Relaxed surfaces of Mg6In2N (P4/mmm)

Miller indices refer to the conventional cell with roughly a = 4.4 Å, c = 9.0 Å. A slab's termination, or an adsorbate's site, needn't be the most stable one. Unless it was free, the lattice is the bulk crystal's, which may come from another functional.

A (100) slab (6 In, 18 Mg and 3 N atoms), relaxed in r2SCAN with the first 9 atoms held:
27
Lattice="4.4152 0 0 0 8.7825 0 0 0 25.3779" pbc="T T F"
N 0 0 11.585
Mg 2.208 0 11.585
Mg 0 2.109 11.585
Mg 2.208 4.391 11.585
Mg 0 6.673 11.585
Mg 0 0 13.793
In 2.208 2.316 13.793
Mg 0 4.391 13.793
In 2.208 6.466 13.793
Mg 2.208 4.391 6.985
Mg 0 2.063 7.162
Mg 0 6.72 7.162
N 0 0 7.3
Mg 2.208 0 7.357
In 2.208 2.357 9.333
Mg 0 4.391 9.338
In 2.208 6.426 9.333
Mg 0 0 9.432
Mg 2.208 0 15.939
N 0 0 15.973
Mg 0 2.122 16.008
Mg 0 6.66 16.008
Mg 2.208 4.391 16.056
Mg 0 0 18.115
In 2.208 2.301 18.288
In 2.208 6.482 18.288
Mg 0 4.391 18.378

A (111) slab (8 In, 24 Mg and 4 N atoms), relaxed in r2SCAN with the first 12 atoms held:
36
Lattice="6.244 0 0 3.122 9.3209 0 0 0 26.1067" pbc="T T F"
Mg 1.561 2.569 11.582
Mg 4.683 2.569 11.582
N 3.122 7.23 11.582
Mg 3.122 9.217 12.289
In 3.122 0.091 12.358
Mg 4.683 6.707 13.053
Mg 7.805 6.707 13.053
In 3.122 4.002 13.748
Mg 6.244 4.196 13.818
Mg 1.561 1.523 14.524
Mg 4.683 1.523 14.524
N 6.244 6.184 14.524
In 3.072 5.961 7.676
Mg 8.024 8.543 7.678
Mg 6.116 6.348 7.934
Mg 4.615 3.64 8.483
Mg 1.537 3.651 8.489
N 6.349 8.2 8.858
Mg 3.042 0.89 9.282
In 6.24 1.263 9.262
Mg 4.521 7.8 9.937
Mg 7.676 7.638 10.342
In 6.219 4.991 10.783
Mg 3.13 5.243 10.834
Mg 6.252 8.17 15.273
In 3.097 8.422 15.323
Mg 4.554 5.775 15.764
Mg 7.643 5.613 16.17
In 6.24 2.829 16.845
Mg 3.042 3.202 16.825
N 3.227 5.214 17.249
Mg 1.537 0.441 17.618
Mg 4.615 0.452 17.623
Mg 2.994 7.066 18.172
Mg 4.902 4.871 18.429
In 6.194 7.452 18.431

A (112) slab (20 In, 60 Mg and 10 N atoms), relaxed in r2SCAN:
90
Lattice="6.244 0 0 0 21.5519 0 0 0 27.0624" pbc="T T F"
In 0 17.715 8.149
In 0 7.148 8.227
Mg 1.544 15.181 8.227
Mg 4.7 15.181 8.227
Mg 0 1.878 8.298
Mg 1.534 4.6 8.345
Mg 4.71 4.6 8.345
Mg 0 12.432 8.319
In 3.122 12.539 8.261
In 3.122 2.013 8.399
Mg 1.597 20.401 8.394
Mg 4.647 20.401 8.394
Mg 3.122 17.87 8.455
Mg 3.122 7.211 8.57
Mg 1.565 9.76 8.599
Mg 4.679 9.76 8.599
N 0 21.498 8.658
N 3.122 19.668 9.694
N 3.122 8.934 9.82
In 3.122 15.958 10.793
In 0 0.125 10.875
In 3.122 5.26 10.919
Mg 1.575 13.418 10.905
Mg 4.669 13.418 10.905
Mg 0 16.191 10.949
Mg 3.122 21.441 10.892
Mg 1.581 2.724 11.027
Mg 4.663 2.724 11.027
Mg 3.122 10.68 10.996
In 0 10.857 11.025
Mg 1.578 18.741 10.967
Mg 4.666 18.741 10.967
Mg 0 5.463 11.078
Mg 1.557 8.03 11.074
Mg 4.687 8.03 11.074
N 0 17.898 12.24
N 0 7.165 12.357
In 0 14.218 13.382
Mg 0 19.652 13.406
Mg 1.561 0.865 13.531
Mg 4.683 0.865 13.531
In 0 3.432 13.501
Mg 0 8.897 13.549
Mg 1.561 11.641 13.531
Mg 4.683 11.641 13.531
Mg 3.122 14.386 13.513
Mg 1.557 17.016 13.485
Mg 4.687 17.016 13.485
Mg 1.565 6.267 13.577
Mg 4.679 6.267 13.577
In 3.122 19.85 13.561
Mg 3.122 3.631 13.657
In 3.122 9.065 13.68
N 3.122 16.118 14.705
N 3.122 5.385 14.822
In 3.122 12.425 16.037
Mg 1.565 15.253 15.988
Mg 4.679 15.253 15.988
Mg 3.122 17.819 15.985
Mg 1.541 20.559 16.035
Mg 4.703 20.559 16.035
Mg 1.544 4.542 16.095
Mg 4.7 4.542 16.095
Mg 3.122 7.092 16.113
Mg 0 12.603 16.066
In 0 18.023 16.143
In 3.122 1.606 16.188
Mg 0 1.841 16.17
Mg 1.547 9.864 16.158
Mg 4.697 9.864 16.158
In 0 7.325 16.269
N 0 14.349 17.242
N 0 3.614 17.368
N 3.122 1.785 18.404
Mg 1.557 13.523 18.463
Mg 4.687 13.523 18.463
Mg 0 16.072 18.492
Mg 0 5.412 18.608
Mg 1.525 2.882 18.668
Mg 4.719 2.882 18.668
Mg 3.122 10.851 18.743
Mg 1.588 18.683 18.717
Mg 4.656 18.683 18.717
In 0 21.27 18.663
Mg 1.578 8.102 18.836
Mg 4.666 8.102 18.836
In 0 10.744 18.801
In 3.122 16.135 18.835
Mg 3.122 21.405 18.764
In 3.122 5.568 18.914

A (001) slab (4 In, 12 Mg and 2 N atoms), relaxed in r2SCAN with the first 9 atoms held:
18
Lattice="4.4152 0 0 0 4.4152 0 0 0 29.7959" pbc="T T F"
In 2.208 2.208 11.527
Mg 0 0 11.734
N 0 0 13.843
Mg 2.208 0 13.843
Mg 0 2.208 13.843
Mg 0 0 15.953
In 2.208 2.208 16.159
Mg 2.208 0 18.235
Mg 0 2.208 18.235
Mg 0 0 7.139
In 2.208 2.208 7.219
Mg 2.208 0 9.435
Mg 0 2.208 9.435
In 2.208 2.208 20.355
Mg 0 0 20.512
N 0 0 22.625
Mg 2.208 0 22.617
Mg 0 2.208 22.617

A (110) slab (8 In, 24 Mg and 4 N atoms), relaxed in r2SCAN with the first 14 atoms held:
36
Lattice="6.244 0 0 0 8.7825 0 0 0 26.828" pbc="T T F"
N 0 0 11.853
Mg 0 2.109 11.853
In 3.122 2.316 11.853
In 3.122 6.466 11.853
Mg 0 6.673 11.853
Mg 1.561 0 13.414
Mg 4.683 0 13.414
Mg 1.561 4.391 13.414
Mg 4.683 4.391 13.414
N 3.122 0 14.975
Mg 3.122 2.109 14.975
In 0 2.316 14.975
In 0 6.466 14.975
Mg 3.122 6.673 14.975
Mg 1.504 0 7.461
Mg 4.74 0 7.461
In 0 2.356 8.518
In 0 6.427 8.518
N 3.122 0 8.81
Mg 3.122 2.142 8.771
Mg 3.122 6.64 8.771
Mg 1.537 4.391 10.164
Mg 4.707 4.391 10.164
Mg 1.564 0 10.373
Mg 4.68 0 10.373
Mg 1.542 4.391 16.547
Mg 4.702 4.391 16.547
Mg 1.63 0 16.56
Mg 4.614 0 16.56
N 0 0 17.715
In 3.122 2.399 18.237
In 3.122 6.383 18.237
Mg 0 1.878 18.373
Mg 0 6.904 18.373
Mg 1.487 4.391 19.679
Mg 4.757 4.391 19.679

A (201) slab (20 In, 60 Mg and 10 N atoms), relaxed in r2SCAN:
90
Lattice="8.8303 0 0 0 18.1115 0 0 0 25.0449" pbc="T T F"
Mg 2.191 4.297 7.186
Mg 0.014 13.545 7.255
In 2.237 15.395 7.744
In 6.602 15.38 7.809
Mg 4.399 6.424 7.855
Mg 0.011 6.452 7.852
N 0.014 8.438 8.397
N 4.394 8.396 8.408
Mg 0.012 17.561 8.435
Mg 4.407 17.562 8.417
Mg 2.203 8.393 8.468
Mg 6.623 8.399 8.465
In 2.191 1.679 8.592
Mg 8.823 10.493 8.625
In 6.627 1.556 8.822
Mg 4.423 10.408 8.755
Mg 6.512 12.657 9.036
Mg 4.463 3.592 9.143
Mg 8.772 3.604 9.146
Mg 2.306 12.703 9.068
In 6.624 5.601 9.681
In 2.2 5.636 9.882
Mg 4.394 15.025 9.855
Mg 0.034 15.041 9.97
Mg 4.415 7.943 10.48
Mg 8.826 7.998 10.47
N 0.036 17.09 10.529
Mg 2.217 17.098 10.494
N 4.393 17.077 10.505
Mg 6.624 17.055 10.515
In 6.623 10.221 10.928
In 2.203 10.251 10.924
Mg 0.015 1.027 10.973
Mg 4.411 1.007 10.991
Mg 8.819 12.197 11.336
Mg 2.212 3.133 11.422
Mg 6.617 3.168 11.439
Mg 4.426 12.202 11.383
In 2.215 14.183 11.836
In 6.617 14.197 11.786
Mg 4.44 5.358 11.971
Mg 8.797 5.376 11.977
Mg 2.206 7.422 12.524
N 4.415 7.43 12.529
N -0.001 7.452 12.516
Mg 6.621 7.461 12.521
Mg 0.008 16.53 12.544
Mg 4.424 16.464 12.501
Mg 0.025 9.525 13.074
Mg 4.382 9.507 13.068
In 6.631 0.699 13.209
In 2.201 0.686 13.259
Mg 2.202 11.714 13.606
Mg 6.627 11.749 13.623
Mg 0.011 2.68 13.662
Mg 4.403 2.685 13.709
In 6.618 4.631 14.121
In 2.208 4.661 14.117
Mg 4.43 13.855 14.072
Mg 8.826 13.875 14.054
Mg 2.209 15.939 14.53
N 4.451 15.904 14.516
N 8.808 15.917 14.54
Mg 0 6.939 14.565
Mg 4.411 6.885 14.574
Mg 6.632 15.896 14.551
Mg 4.449 17.953 15.075
In 6.615 9.247 15.162
Mg 8.809 17.969 15.19
In 2.209 9.281 15.364
Mg 0.048 11.291 15.902
Mg 4.357 11.278 15.899
Mg 2.097 2.226 16.009
Mg 6.721 2.18 15.977
In 2.212 13.326 16.223
Mg 0.008 4.474 16.29
Mg 4.408 4.39 16.42
In 6.606 13.204 16.452
N 4.43 6.444 16.648
Mg 2.208 6.484 16.58
Mg 6.618 6.489 16.577
N 8.809 6.486 16.637
Mg 4.427 15.433 16.61
Mg 8.822 15.432 16.628
Mg 4.426 8.43 17.193
Mg 8.814 8.458 17.19
In 2.187 17.614 17.236
In 6.652 17.599 17.301
Mg 4.429 1.338 17.79
Mg 6.606 10.585 17.859
